Relaxed structures from a DFT study of P on Se's site in free-standing monolayer 1T-HfSe2

They can include metastable forms and reference structures, such as a clean host or a free molecule. Learned potentials proposed many of the starting structures, and made any amorphous part.

A slab (Hf36PSe71, charge -1), relaxed in rev-vdW-DF2:
108
Lattice="22.4991 0 0 -11.2495 19.4848 0 0 0 19" pbc="T T F"
Se 1.888 1.076 7.946
Se 5.623 1.073 7.931
Se 9.373 1.071 7.925
Se 13.126 1.071 7.926
Se 16.876 1.071 7.933
Se 20.61 1.076 7.947
Se 0.001 4.347 7.95
Se 3.72 4.313 7.931
Se 7.494 4.323 7.911
Se 11.25 4.321 7.907
Se 15.005 4.322 7.91
Se 18.78 4.313 7.931
Se -1.863 7.581 7.936
Se 1.864 7.582 7.937
Se 5.615 7.577 7.913
Se 9.37 7.576 7.897
Se 13.128 7.576 7.896
Se 16.884 7.576 7.911
Se -3.738 10.828 7.928
Se 0.001 10.826 7.944
Se 3.739 10.829 7.931
Se 7.491 10.829 7.911
Se 11.249 10.828 7.897
Se 15.007 10.829 7.908
Se -5.616 14.078 7.926
Se -1.872 14.073 7.94
Se 1.873 14.073 7.942
Se 5.616 14.079 7.93
Se 9.37 14.08 7.912
Se 13.128 14.08 7.91
Se -7.491 17.327 7.931
Se -3.748 17.319 7.939
Se 0.001 17.316 7.939
Se 3.749 17.318 7.942
Se 7.491 17.327 7.934
Se 11.249 17.354 7.929
Hf 3.731 0.011 9.519
Hf 7.491 0.007 9.514
Hf 11.25 0.004 9.508
Hf 15.009 0.007 9.516
Hf 18.769 0.012 9.521
Hf 5.583 3.248 9.481
Hf 9.362 3.246 9.484
Hf 13.135 3.245 9.484
Hf 16.913 3.25 9.481
Hf -3.731 6.458 9.482
Hf 0.001 6.474 9.526
Hf 3.733 6.459 9.484
Hf 7.491 6.489 9.471
Hf 11.25 6.491 9.465
Hf 15.009 6.49 9.469
Hf -5.618 9.734 9.485
Hf -1.877 9.73 9.519
Hf 1.877 9.731 9.521
Hf 5.618 9.734 9.489
Hf 9.371 9.744 9.468
Hf 13.128 9.745 9.466
Hf -7.504 13.002 9.484
Hf -3.754 12.988 9.509
Hf 0 12.985 9.517
Hf 3.754 12.988 9.513
Hf 7.505 13.002 9.488
Hf 11.249 13.002 9.47
Hf -5.637 16.242 9.514
Hf -1.879 16.239 9.514
Hf 1.879 16.239 9.516
Hf 5.636 16.242 9.518
Hf 9.397 16.275 9.481
Hf 13.101 16.273 9.479
Hf 0.001 0.099 9.595
Hf -1.793 3.201 9.598
Hf 1.792 3.201 9.599
P 0 2.166 11.012
Se 9.376 5.419 11.048
Se 13.124 5.419 11.047
Se 11.25 8.659 11.038
Se 14.993 8.656 11.047
Se 9.381 11.903 11.05
Se 13.119 11.903 11.048
Se 3.774 2.16 11.101
Se 7.503 2.176 11.064
Se 11.25 2.175 11.063
Se 14.997 2.178 11.065
Se 18.725 2.161 11.101
Se -1.885 5.434 11.104
Se 1.885 5.433 11.104
Se 5.628 5.413 11.061
Se 16.87 5.414 11.059
Se -3.762 8.655 11.067
Se -0.001 8.667 11.093
Se 3.762 8.655 11.069
Se 7.507 8.656 11.05
Se -5.634 11.902 11.063
Se -1.879 11.909 11.086
Se 1.878 11.909 11.088
Se 5.634 11.902 11.067
Se -7.509 15.147 11.064
Se 7.51 15.148 11.067
Se -3.751 15.152 11.084
Se -0.001 15.156 11.087
Se 3.751 15.152 11.087
Se 11.25 15.152 11.059
Se -9.36 18.384 11.099
Se -5.618 18.398 11.087
Se -1.873 18.405 11.083
Se 1.872 18.405 11.085
Se 5.618 18.399 11.09
Se 9.36 18.385 11.101
